Relaxed structures from a DFT study of the Σ11 (113)[1-10] symmetric tilt grain boundary in fluorite CoSi2

They can include metastable forms and reference structures, such as a clean host or a free molecule. Learned potentials proposed many of the starting structures, and made any amorphous part.

One form of the boundary (30 Co and 60 Si atoms), relaxed in r2SCAN:
90
Lattice="7.5173 0 0 1.8793 6.233 0 0 0 24.167" pbc="T T T"
Si 3.764 2.319 0.062
Si 7.511 2.326 0.069
Si 1.88 4.048 0.943
Si 5.635 4.052 0.955
Co 1.879 1.738 1.24
Co 5.635 1.754 1.281
Si 3.751 5.728 1.762
Si 7.525 5.732 1.769
Si 3.752 1.182 2.468
Si 7.522 1.182 2.464
Co 1.88 5.166 3.022
Co 5.635 5.178 3.02
Si 1.887 2.849 3.189
Si 5.632 2.888 3.255
Si 3.838 4.588 4.211
Si 7.446 4.609 4.193
Co 3.733 2.274 4.526
Co 7.548 2.324 4.511
Si 7.493 0.047 5.003
Si 5.65 6.14 5.123
Co 1.882 4.005 5.283
Si 1.88 1.541 5.466
Si 5.644 1.706 5.469
Co 7.589 5.636 6.524
Si 3.63 3.208 6.633
Si 7.644 3.238 6.635
Co 3.698 5.58 6.572
Si 1.867 1.449 7.731
Si 5.653 1.514 7.7
Si 5.649 6.024 7.978
Si 1.87 6.08 8.085
Co 3.752 2.123 8.628
Co 7.527 2.187 8.651
Si 3.76 4.434 8.884
Si 7.514 4.465 8.888
Si 1.892 2.743 9.888
Si 5.628 2.745 9.872
Co 5.633 5.026 10.05
Co 1.882 5.02 10.079
Si 7.52 1.041 10.647
Si 3.758 1.035 10.652
Si 3.764 5.579 11.342
Si 7.511 5.591 11.319
Co 5.637 1.608 11.848
Co 1.882 1.601 11.859
Si 5.633 3.914 12.146
Si 1.886 3.907 12.153
Si 3.761 2.181 13.039
Si 7.516 2.185 13.027
Co 7.517 4.495 13.323
Co 3.761 4.479 13.364
Si 5.646 0.505 13.846
Si 1.872 0.501 13.852
Si 1.875 5.051 14.547
Si 5.645 5.051 14.552
Co 3.761 1.055 15.104
Co 7.517 1.067 15.105
Si 3.765 3.345 15.339
Si 7.51 3.384 15.272
Si 1.951 1.624 16.277
Si 5.559 1.645 16.295
Co 1.849 3.909 16.594
Co 5.664 3.959 16.61
Si 1.903 6.186 17.087
Si 3.747 0.093 17.207
Co 7.514 2.228 17.367
Si 7.516 4.692 17.55
Si 3.752 4.527 17.553
Co 1.807 0.597 18.607
Co 5.698 0.653 18.655
Si 1.753 2.995 18.718
Si 5.766 3.025 18.717
Si 3.744 4.719 19.783
Si 7.529 4.784 19.815
Si 3.748 0.209 20.062
Si 7.527 0.153 20.169
Co 1.869 4.046 20.734
Co 5.645 4.11 20.711
Si 1.882 1.768 20.972
Si 5.637 1.799 20.968
Si 3.768 3.488 21.956
Si 7.505 3.49 21.971
Co 3.764 1.207 22.133
Co 7.514 1.213 22.163
Si 1.877 5.193 22.73
Si 5.639 5.198 22.736
Si 1.886 0.643 23.402
Si 5.633 0.654 23.425
Co 3.759 4.625 23.932
Co 7.515 4.632 23.943

One form of the boundary (66 Co and 132 Si atoms), relaxed in r2SCAN:
198
Lattice="7.5173 0 0 0 12.4661 0 0 0 26.4996" pbc="T T T"
Co 1.882 9.594 0.078
Co 5.635 9.594 0.078
Co 0 3.537 0.525
Co 3.759 3.562 0.495
Si 1.878 7.349 0.611
Si 5.64 7.349 0.611
Si 0 1.194 0.692
Si 3.759 1.208 0.692
Si 3.759 8.989 1.25
Si 0 8.98 1.25
Si 1.876 2.892 1.704
Si 5.641 2.892 1.704
Co 1.877 0.617 1.875
Co 5.64 0.617 1.875
Co 0 6.665 1.877
Co 3.759 6.655 1.866
Si 1.869 10.807 2.007
Si 5.648 10.807 2.007
Si 3.759 4.326 2.59
Si 0 4.406 2.644
Si 3.759 0.028 3.079
Si 1.846 6.214 3.07
Si 5.671 6.214 3.07
Si 0 12.454 3.066
Co 0 10.146 3.182
Co 3.759 10.194 3.17
Si 0 7.909 3.816
Si 3.759 7.983 3.756
Co 1.916 3.879 3.937
Co 5.601 3.879 3.937
Si 1.886 1.53 3.98
Si 5.632 1.53 3.98
Si 1.884 9.596 4.126
Si 5.633 9.596 4.126
Co 3.759 5.785 4.287
Co 1.94 7.54 5.219
Co 5.577 7.54 5.219
Co 0 0.836 5.269
Co 3.759 0.888 5.286
Si 0 3.073 5.26
Si 1.167 5.452 5.3
Si 6.35 5.452 5.3
Si 0 11.046 5.266
Si 3.759 11.084 5.269
Si 3.759 3.202 5.353
Si 1.895 9.552 6.379
Si 5.622 9.552 6.379
Si 1.875 1.498 6.595
Si 5.642 1.498 6.595
Si 0 7.87 6.631
Co 1.852 3.857 6.703
Co 5.665 3.857 6.703
Si 3.759 7.861 6.667
Co 0 10.098 7.325
Co 3.759 10.144 7.345
Si 1.896 6.183 7.441
Si 5.621 6.183 7.441
Si 0 12.405 7.462
Si 3.759 12.439 7.463
Si 3.759 4.403 8.001
Si 0 4.423 8.085
Si 1.869 10.706 8.534
Si 5.649 10.706 8.534
Co 0 6.712 8.595
Co 3.759 6.691 8.595
Co 1.875 0.515 8.669
Co 5.642 0.515 8.669
Si 1.879 2.808 8.85
Si 5.639 2.808 8.85
Si 0 8.953 9.28
Si 3.759 8.954 9.272
Si 0 1.051 9.88
Si 3.759 1.056 9.873
Si 1.877 7.291 9.869
Si 5.64 7.291 9.869
Co 0 3.342 10.086
Co 3.759 3.355 10.061
Co 1.879 9.527 10.484
Co 5.638 9.527 10.484
Si 0 5.595 10.613
Si 3.759 5.594 10.616
Si 1.877 11.849 10.732
Si 5.641 11.849 10.732
Si 1.881 3.918 11.295
Si 5.636 3.918 11.295
Si 0 10.091 11.679
Si 3.759 10.088 11.675
Co 1.876 6.166 11.838
Co 5.642 6.166 11.838
Co 0 12.395 11.919
Co 3.759 12.392 11.916
Si 3.759 2.245 12.14
Si 0 2.244 12.152
Si 1.872 8.416 12.468
Si 5.645 8.416 12.468
Si 0 6.728 13.017
Si 3.759 6.718 12.997
Si 1.88 0.535 13.066
Si 5.637 0.535 13.066
Co 1.882 2.872 13.327
Co 5.635 2.872 13.327
Co 3.759 8.904 13.744
Co 0 8.929 13.775
Si 1.878 5.117 13.861
Si 5.64 5.117 13.861
Si 0 11.272 13.942
Si 3.759 11.258 13.941
Si 0 3.486 14.5
Si 3.759 3.477 14.499
Si 1.876 9.574 14.954
Si 5.641 9.574 14.954
Co 0 5.801 15.127
Co 3.759 5.811 15.116
Co 1.877 11.849 15.125
Co 5.64 11.849 15.125
Si 1.869 1.659 15.257
Si 5.648 1.659 15.257
Si 3.759 8.14 15.84
Si 0 8.06 15.894
Si 0 0.012 16.316
Si 1.846 6.252 16.319
Si 5.671 6.252 16.319
Si 3.759 12.438 16.328
Co 0 2.32 16.432
Co 3.759 2.272 16.42
Si 3.759 4.483 17.006
Si 0 4.557 17.066
Co 1.916 8.587 17.186
Co 5.601 8.587 17.186
Si 1.886 10.936 17.229
Si 5.632 10.936 17.229
Si 1.884 2.87 17.376
Si 5.633 2.87 17.376
Co 3.759 6.681 17.536
Si 0 1.42 18.516
Si 3.759 1.383 18.519
Co 1.94 4.926 18.468
Co 5.577 4.926 18.468
Si 1.167 7.014 18.55
Si 6.35 7.014 18.55
Si 0 9.393 18.51
Co 0 11.63 18.519
Co 3.759 11.578 18.535
Si 3.759 9.264 18.602
Si 1.895 2.914 19.629
Si 5.622 2.914 19.629
Si 1.875 10.968 19.845
Si 5.642 10.968 19.845
Si 0 4.596 19.88
Si 3.759 4.605 19.917
Co 1.852 8.609 19.953
Co 5.665 8.609 19.953
Co 3.759 2.322 20.595
Co 0 2.368 20.574
Si 3.759 0.027 20.713
Si 0 0.061 20.712
Si 1.896 6.283 20.691
Si 5.621 6.283 20.691
Si 0 8.043 21.335
Si 3.759 8.064 21.251
Si 1.869 1.76 21.784
Si 5.649 1.76 21.784
Co 0 5.754 21.845
Co 3.759 5.775 21.845
Co 1.875 11.951 21.919
Co 5.642 11.951 21.919
Si 1.879 9.658 22.1
Si 5.639 9.658 22.1
Si 0 3.513 22.53
Si 3.759 3.512 22.522
Si 1.877 5.175 23.119
Si 5.64 5.175 23.119
Si 0 11.415 23.13
Si 3.759 11.41 23.123
Co 0 9.124 23.336
Co 3.759 9.111 23.311
Co 1.879 2.939 23.734
Co 5.638 2.939 23.734
Si 0 6.871 23.863
Si 3.759 6.872 23.866
Si 1.877 0.617 23.982
Si 5.641 0.617 23.982
Si 1.881 8.548 24.544
Si 5.636 8.548 24.544
Si 0 2.375 24.929
Si 3.759 2.378 24.924
Co 1.876 6.3 25.088
Co 5.642 6.3 25.088
Co 0 0.071 25.168
Co 3.759 0.074 25.166
Si 0 10.222 25.402
Si 3.759 10.221 25.389
Si 1.872 4.05 25.718
Si 5.645 4.05 25.718
Si 3.759 5.748 26.247
Si 0 5.738 26.267
Si 1.88 11.931 26.316
Si 5.637 11.931 26.316

One form of the boundary (50 Co and 100 Si atoms), relaxed in r2SCAN:
150
Lattice="5.638 6.233 0 -5.638 6.233 0 0 0 27.1255" pbc="T T T"
Co -1.879 2.905 0.227
Co 1.866 2.902 0.221
Co 0.009 9.136 0.211
Si -3.76 6.835 0.574
Si -0.003 6.834 0.568
Si 3.761 6.846 0.565
Si -0.007 2.319 1.401
Si 1.881 8.536 1.373
Si -1.877 8.554 1.393
Co -0.001 0.06 1.803
Co -1.878 6.291 1.795
Co 1.878 6.287 1.793
Si -1.875 4.035 2.203
Si 1.877 4.027 2.211
Si -0.002 10.264 2.196
Si -3.759 5.731 3.02
Si 0.005 5.738 3.019
Si 3.753 5.74 3.018
Co 1.878 9.666 3.339
Co -0.008 3.443 3.396
Co -1.87 9.673 3.389
Si -0.007 1.175 3.828
Si -1.872 7.407 3.824
Si 1.88 7.41 3.815
Si 1.881 2.857 4.536
Si -1.902 2.879 4.585
Si 0.02 9.114 4.584
Co -3.757 6.854 5.083
Co 0.031 6.87 5.099
Co 3.728 6.868 5.101
Si -3.758 4.527 5.312
Si -0.019 4.604 5.334
Si 3.78 4.601 5.33
Si -0.094 0.116 6.302
Si -1.784 6.351 6.304
Si 1.879 6.295 6.36
Co 1.88 3.984 6.528
Co -1.903 4.043 6.567
Co 0.026 10.275 6.567
Si -3.758 7.979 7.07
Si 0.079 7.926 7.169
Si 3.68 7.928 7.168
Co -3.759 5.705 7.35
Si -0.033 3.352 7.471
Si -1.845 9.586 7.47
Co 0.072 1.128 8.581
Si 1.88 4.913 8.605
Si -1.988 4.984 8.614
Co 1.88 7.298 8.626
Co -1.949 7.363 8.58
Si 0.108 11.216 8.616
Si 1.88 9.495 9.386
Si 0.017 3.246 9.706
Si -1.893 9.48 9.707
Si 0 7.784 9.991
Si 3.761 7.784 9.991
Si -3.757 7.821 10.082
Co -1.917 3.871 10.556
Co 0.04 10.104 10.562
Co 1.881 3.921 10.661
Si -1.877 6.187 10.848
Si 1.881 6.222 10.839
Si -0.002 12.42 10.85
Si -3.756 4.442 11.802
Si -0.036 4.492 11.835
Si 3.795 4.49 11.841
Co -0.012 6.753 12.048
Co 3.772 6.751 12.048
Co -3.757 6.734 12.069
Si -1.895 2.762 12.568
Si 1.883 2.751 12.616
Si 0.016 8.995 12.575
Si 0.002 1.061 13.339
Si -1.878 7.298 13.337
Si 1.88 7.294 13.316
Co -0.009 3.33 13.773
Co -1.866 9.564 13.784
Co 1.879 9.561 13.79
Si -3.761 5.62 14.128
Si 0.003 5.632 14.131
Si 3.76 5.631 14.137
Si -1.881 3.93 14.936
Si 1.877 3.912 14.956
Si 0.007 10.147 14.963
Co -1.878 6.179 15.356
Co 1.878 6.175 15.358
Co 0.001 12.406 15.365
Si 0.002 2.202 15.759
Si -1.877 8.439 15.773
Si 1.875 8.431 15.766
Si -3.753 6.726 16.58
Si -0.005 6.728 16.581
Si 3.759 6.735 16.583
Co -1.878 2.8 16.902
Co 1.87 2.793 16.952
Co 0.008 9.023 16.958
Si -1.88 5.056 17.378
Si 1.872 5.059 17.387
Si 0.007 11.291 17.391
Si -0.02 3.352 18.146
Si -1.881 9.609 18.099
Si 1.902 9.587 18.148
Co 3.757 5.612 18.646
Co -3.728 5.598 18.664
Co -0.031 5.596 18.661
Si -3.78 7.865 18.893
Si 0.019 7.862 18.897
Si 3.758 7.939 18.874
Si 1.784 6.115 19.867
Si -1.879 6.172 19.923
Si 0.094 12.35 19.865
Co -0.026 2.191 20.13
Co 1.903 8.423 20.13
Co -1.88 8.482 20.091
Si 3.758 4.487 20.632
Si -3.68 4.539 20.731
Si -0.079 4.54 20.731
Co 3.759 6.761 20.913
Si 1.845 2.88 21.033
Si 0.033 9.114 21.034
Co 1.949 5.103 22.142
Co -0.072 11.338 22.144
Si -0.108 1.25 22.179
Co -1.88 5.168 22.189
Si 1.988 7.482 22.177
Si -1.88 7.553 22.167
Si -1.88 2.971 22.949
Si 1.893 2.986 23.269
Si -0.017 9.22 23.268
Si 3.757 4.645 23.644
Si -3.761 4.682 23.554
Si 0 4.682 23.553
Co -0.04 2.362 24.124
Co 1.917 8.595 24.119
Co -1.881 8.545 24.224
Si 0.002 0.046 24.413
Si -1.881 6.244 24.401
Si 1.877 6.279 24.411
Si -3.795 7.976 25.403
Si 0.036 7.974 25.398
Si 3.756 8.024 25.365
Co -3.772 5.715 25.611
Co 0.012 5.713 25.611
Co 3.757 5.732 25.631
Si -0.016 3.471 26.138
Si 1.895 9.704 26.131
Si -1.883 9.715 26.179
Si -1.88 5.172 26.879
Si 1.878 5.168 26.9
Si -0.002 11.405 26.902

One form of the boundary (CoSi2), relaxed in r2SCAN:
{"group": "P2_1", "cell": {"a": 3.759, "b": 29.481, "c": 6.51, "beta": 106.78}, "sites": [["Co", "2a", 0.0457, 0.8163, 0.4142], ["Co", "2a", 0.0647, 0.0997, 0.7679], ["Co", "2a", 0.1793, 0.4373, 0.5928], ["Co", "2a", 0.2115, 0.6547, 0.7782], ["Co", "2a", 0.2495, 0.2648, 0.1295], ["Co", "2a", 0.2644, 0.8785, 0.9613], ["Co", "2a", 0.3267, 0.0457, 0.3128], ["Co", "2a", 0.3718, 0.4901, 0.1416], ["Co", "2a", 0.4867, 0.708, 0.3229], ["Si", "2a", 0.0313, 0.6676, 0.4145], ["Si", "2a", 0.0586, 0.2488, 0.7678], ["Si", "2a", 0.0934, 0.9494, 0.783], ["Si", "2a", 0.1194, 0.8792, 0.5948], ["Si", "2a", 0.1251, 0.5867, 0.5963], ["Si", "2a", 0.1659, 0.0324, 0.9496], ["Si", "2a", 0.1737, 0.3326, 0.9509], ["Si", "2a", 0.2068, 0.8053, 0.7871], ["Si", "2a", 0.2171, 0.4233, 0.951], ["Si", "2a", 0.2184, 0.5051, 0.7775], ["Si", "2a", 0.243, 0.1138, 0.1315], ["Si", "2a", 0.2981, 0.7226, 0.9596], ["Si", "2a", 0.3335, 0.196, 0.3113], ["Si", "2a", 0.38, 0.9782, 0.4937], ["Si", "2a", 0.3911, 0.6404, 0.1412], ["Si", "2a", 0.4146, 0.2756, 0.4966], ["Si", "2a", 0.4811, 0.5588, 0.3227], ["Si", "2a", 0.4959, 0.3608, 0.6754]]}

The boundary's supercell (60 Co and 120 Si atoms), relaxed in r2SCAN:
180
Lattice="9.3966 6.233 0 -5.638 6.233 0 0 0 24.167" pbc="T T T"
Si -0.008 2.326 0.07
Si -1.877 8.55 0.061
Si 1.871 8.559 0.07
Si 5.64 8.55 0.061
Si 1.879 4.045 0.942
Si 3.758 10.278 0.942
Si -1.881 4.048 0.952
Si 5.636 4.048 0.952
Co 1.877 1.735 1.241
Co 3.757 7.968 1.241
Co -0.004 7.984 1.281
Co 7.513 7.984 1.281
Si -3.769 5.725 1.759
Si 0.003 5.729 1.767
Si 3.748 5.725 1.759
Si 7.521 5.729 1.766
Si 0.002 1.179 2.462
Si -1.888 7.409 2.466
Si 1.882 7.412 2.463
Si 5.63 7.409 2.466
Co -1.885 5.174 3.017
Co 1.877 5.164 3.022
Co 5.633 5.174 3.017
Co 3.756 11.397 3.022
Si 1.883 2.849 3.185
Si 3.762 9.082 3.185
Si -1.891 2.887 3.251
Si -0.011 9.12 3.251
Si -3.684 4.589 4.206
Si -0.074 4.613 4.189
Si 3.833 4.589 4.206
Si 1.806 10.846 4.19
Co 0.028 2.328 4.508
Co -1.91 8.509 4.525
Co 5.607 8.509 4.525
Co 1.907 8.561 4.508
Si -0.028 0.048 4.997
Si 1.852 6.281 4.997
Si -1.874 6.139 5.117
Si 5.644 6.139 5.117
Co 1.877 4.003 5.287
Co 3.756 10.236 5.287
Si 1.876 1.541 5.464
Si 3.755 7.774 5.464
Si 0.002 7.94 5.465
Si 7.519 7.941 5.465
Co 0.068 5.642 6.52
Co 7.585 5.642 6.52
Si 0.114 3.239 6.634
Si 3.631 3.207 6.632
Co -3.825 5.581 6.564
Co 3.692 5.58 6.564
Si 5.51 9.44 6.632
Si 1.995 9.472 6.634
Si 1.863 1.45 7.731
Si 0.011 7.746 7.7
Si 3.743 7.682 7.73
Si 7.528 7.746 7.7
Si -1.874 6.023 7.978
Si 5.643 6.023 7.978
Si 1.865 6.08 8.085
Si 3.744 12.313 8.085
Co 0.005 2.188 8.648
Co -1.89 8.357 8.626
Co 1.885 8.421 8.648
Co 5.627 8.357 8.626
Si -3.759 4.435 8.884
Si 3.758 4.435 8.884
Si -0.004 4.466 8.89
Si 1.876 10.699 8.89
Si -1.894 2.747 9.873
Si 1.886 2.744 9.887
Si -0.014 8.979 9.873
Si 3.766 8.977 9.887
Co -1.885 5.026 10.049
Co 5.632 5.026 10.048
Co 1.882 5.02 10.08
Co 3.761 11.253 10.08
Si 0.003 1.04 10.646
Si 1.883 7.273 10.646
Si -1.88 7.268 10.651
Si 5.637 7.268 10.651
Si -3.755 5.58 11.341
Si -0.008 5.593 11.32
Si 3.762 5.58 11.341
Si 7.509 5.593 11.32
Co 0 7.844 11.845
Co 7.517 7.844 11.845
Co 1.882 1.601 11.856
Co 3.761 7.834 11.856
Si -1.882 3.916 12.145
Si 5.636 3.916 12.145
Si 1.888 3.907 12.153
Si 3.767 10.14 12.153
Si 0 2.188 13.025
Si -1.878 8.418 13.036
Si 1.88 8.421 13.026
Si 5.64 8.418 13.036
Co 0.002 4.498 13.324
Co 1.881 10.731 13.324
Co -3.754 4.482 13.364
Co 3.763 4.482 13.364
Si -3.762 6.737 13.85
Si 0.011 6.741 13.843
Si 7.528 6.741 13.842
Si 3.755 6.737 13.85
Si -1.871 5.057 14.55
Si 1.877 5.054 14.546
Si 5.646 5.057 14.549
Si 3.756 11.287 14.546
Co 0.002 1.069 15.105
Co -1.874 7.292 15.1
Co 1.881 7.303 15.106
Co 5.643 7.292 15.1
Si 3.77 3.346 15.335
Si -0.004 3.385 15.268
Si 1.876 9.618 15.268
Si 5.649 9.579 15.335
Si 1.953 1.62 16.273
Si -0.074 7.877 16.29
Si 3.832 7.853 16.273
Si 7.443 7.877 16.29
Co 1.852 3.905 16.592
Co -1.848 3.957 16.608
Co 5.669 3.957 16.608
Co 3.731 10.138 16.592
Si 1.907 6.186 17.081
Si 3.786 12.418 17.081
Si -1.885 6.327 17.2
Si 5.632 6.327 17.201
Co 0.002 2.23 17.37
Co 1.882 8.463 17.37
Si -3.761 4.526 17.549
Si 3.756 4.526 17.549
Si 0.004 4.692 17.547
Si 1.883 10.925 17.547
Co -3.827 6.824 18.603
Co 3.69 6.824 18.603
Co 0.066 6.886 18.647
Co 7.584 6.885 18.648
Si -1.751 3.026 18.716
Si 1.764 2.994 18.717
Si 3.644 9.227 18.717
Si 0.127 9.259 18.716
Si -3.77 4.72 19.783
Si 3.748 4.72 19.783
Si 0.016 4.784 19.814
Si 1.896 11.016 19.814
Si -1.885 6.443 20.061
Si 5.633 6.443 20.061
Si 0.014 0.153 20.169
Si 1.893 6.386 20.169
Co 1.874 4.045 20.731
Co -1.869 4.109 20.709
Co 5.649 4.109 20.709
Co 3.753 10.278 20.732
Si 1.883 1.767 20.974
Si 0 8.031 20.967
Si 3.762 8 20.974
Si 7.518 8.031 20.967
Si -0.007 3.489 21.971
Si 3.773 3.487 21.956
Si 1.872 9.722 21.971
Si 5.653 9.719 21.956
Co -1.873 7.44 22.132
Co 5.644 7.44 22.132
Co -0.002 1.213 22.163
Co 1.877 7.446 22.163
Si -1.879 5.198 22.735
Si 1.876 5.193 22.73
Si 5.639 5.198 22.735
Si 3.755 11.426 22.73
Si -3.75 6.873 23.404
Si -0.003 6.886 23.424
Si 3.767 6.873 23.403
Si 7.514 6.886 23.424
Co -3.759 4.622 23.929
Co -0.002 4.632 23.94
Co 3.759 4.622 23.929
Co 1.877 10.865 23.94

The cleaved cell (30 Co and 60 Si atoms, net moment 0.4 μB), relaxed in r2SCAN:
90
Lattice="7.5173 0 0 1.8793 6.233 0 0 0 37.167" pbc="T T F"
Si 7.473 3.322 6.632
Co 7.572 5.609 6.966
Si 5.76 1.687 7.354
Si 1.742 1.763 7.388
Si 0.037 0.015 8.114
Si 5.752 6.147 8.109
Co 3.727 2.14 8.372
Co 7.511 2.249 8.753
Si 3.744 4.385 8.833
Si 7.554 4.489 8.899
Si 5.552 2.728 9.723
Si 1.944 2.739 9.756
Co 5.605 5.011 10.034
Co 1.928 5.008 10.075
Si 3.748 1.049 10.463
Si 7.519 0.997 10.586
Si 3.779 5.574 11.308
Si 7.512 5.575 11.256
Co 1.909 1.596 11.747
Co 5.606 1.589 11.729
Si 1.894 3.884 12.097
Si 5.624 3.878 12.085
Si 7.514 2.161 12.929
Si 3.763 2.166 12.968
Co 7.514 4.466 13.241
Co 3.763 4.455 13.308
Si 5.638 0.482 13.742
Si 1.87 0.484 13.752
Si 1.869 5.025 14.472
Si 5.647 5.024 14.478
Co 3.759 1.029 15.016
Co 7.512 1.048 15.006
Si 7.506 3.358 15.19
Si 3.762 3.318 15.266
Si 1.947 1.596 16.188
Si 5.558 1.616 16.205
Co 1.844 3.879 16.513
Co 5.662 3.928 16.532
Si 1.898 6.158 16.991
Si 3.744 0.064 17.12
Co 7.512 2.196 17.284
Si 3.748 4.502 17.472
Si 7.513 4.662 17.47
Co 1.804 0.568 18.522
Co 5.695 0.624 18.571
Si 1.75 2.966 18.634
Si 5.761 2.993 18.636
Si 3.742 4.689 19.698
Si 7.527 4.753 19.73
Si 3.744 0.177 19.989
Si 7.524 0.122 20.086
Co 1.868 4.016 20.648
Co 5.641 4.077 20.63
Si 1.882 1.738 20.891
Si 5.636 1.766 20.89
Si 3.763 3.461 21.876
Si 7.504 3.454 21.877
Co 3.758 1.183 22.062
Co 7.516 1.18 22.081
Si 1.882 5.163 22.64
Si 5.633 5.171 22.649
Si 1.881 0.618 23.336
Si 5.631 0.632 23.353
Co 7.518 4.603 23.834
Co 3.756 4.595 23.854
Si 7.514 2.303 24.141
Si 3.753 2.29 24.159
Si 1.872 4.013 25.016
Si 5.643 4.032 25.019
Co 1.848 1.708 25.358
Co 5.656 1.747 25.37
Si 3.752 5.708 25.838
Si 7.555 5.732 25.803
Si 3.757 1.177 26.55
Si 7.498 1.174 26.639
Co 5.709 5.178 27.033
Co 1.84 5.132 27.075
Si 1.82 2.833 27.302
Si 5.647 2.878 27.363
Si 3.836 4.614 28.132
Si 7.453 4.561 28.309
Co 3.699 2.366 28.471
Co 7.483 2.31 28.707
Si 3.772 0.105 29.066
Si 7.508 0.063 29.065
Co 1.926 3.969 29.348
Si 5.523 1.826 29.704
Si 1.915 1.702 29.777
Co 3.743 5.695 30.077
Si 3.93 3.52 30.535

The cleaved cell (30 Co and 60 Si atoms, net moment 0.6 μB), relaxed in r2SCAN with forces of up to 0.12 eV/Å left:
90
Lattice="7.5173 0 0 1.8793 6.233 0 0 0 37.167" pbc="T T F"
Si 3.727 3.309 6.641
Co 3.82 5.592 6.982
Si 2.013 1.672 7.366
Si 5.521 1.748 7.403
Si 1.999 6.13 8.123
Si 5.687 6.229 8.122
Co 7.503 2.128 8.389
Co 3.768 2.23 8.754
Si 7.516 4.378 8.848
Si 3.802 4.471 8.914
Si 1.815 2.715 9.737
Si 5.712 2.728 9.767
Co 1.863 4.997 10.054
Co 5.691 4.996 10.088
Si 7.519 1.037 10.476
Si 3.763 0.991 10.598
Si 3.764 5.552 11.292
Si 7.548 5.578 11.297
Co 1.856 1.573 11.748
Co 5.675 1.593 11.755
Si 1.886 3.862 12.099
Si 5.643 3.879 12.113
Si 3.763 2.15 12.951
Si 7.528 2.162 12.971
Co 3.76 4.445 13.302
Co 7.529 4.462 13.277
Si 1.869 0.474 13.761
Si 5.643 0.48 13.761
Si 1.881 5.018 14.49
Si 5.649 5.021 14.487
Co 3.758 1.03 15.017
Co 7.518 1.036 15.032
Si 7.51 3.351 15.214
Si 3.756 3.315 15.272
Si 1.949 1.593 16.203
Si 5.558 1.612 16.214
Co 1.845 3.875 16.534
Co 5.659 3.925 16.541
Si 1.899 6.153 17.014
Si 3.74 0.062 17.126
Co 7.507 2.195 17.302
Si 3.749 4.494 17.49
Si 7.512 4.662 17.486
Co 1.801 0.572 18.536
Co 5.694 0.627 18.589
Si 5.759 2.997 18.649
Si 1.747 2.965 18.653
Si 3.734 4.697 19.714
Si 7.52 4.758 19.745
Si 3.738 0.186 19.992
Si 7.52 0.128 20.108
Co 5.636 4.086 20.643
Co 1.859 4.021 20.667
Si 1.872 1.744 20.908
Si 5.629 1.776 20.903
Si 3.76 3.462 21.88
Si 7.496 3.469 21.905
Co 3.754 1.184 22.065
Co 7.506 1.194 22.106
Si 1.866 5.175 22.655
Si 5.636 5.178 22.663
Si 1.879 0.625 23.35
Si 5.622 0.64 23.37
Co 3.751 4.603 23.841
Co 7.505 4.613 23.877
Si 3.766 2.303 24.155
Si 7.511 2.306 24.177
Si 1.877 4.03 25.027
Si 5.619 4.029 25.042
Co 1.89 1.728 25.358
Co 5.629 1.743 25.401
Si 3.729 5.723 25.822
Si 7.515 5.729 25.855
Si 3.766 1.213 26.642
Si 7.512 1.159 26.579
Co 1.898 5.138 27.085
Co 5.581 5.19 27.06
Si 1.905 2.852 27.292
Si 5.639 2.875 27.401
Si 7.447 4.613 28.155
Si 3.803 4.589 28.288
Co 7.587 2.34 28.535
Co 3.758 2.375 28.668
Si 0.035 0.097 29.102
Si 3.794 0.094 29.06
Co 1.818 3.967 29.36
Si 1.911 1.681 29.707
Si 5.689 1.789 29.763
Co 7.539 5.735 30.081
Si 7.285 3.572 30.526
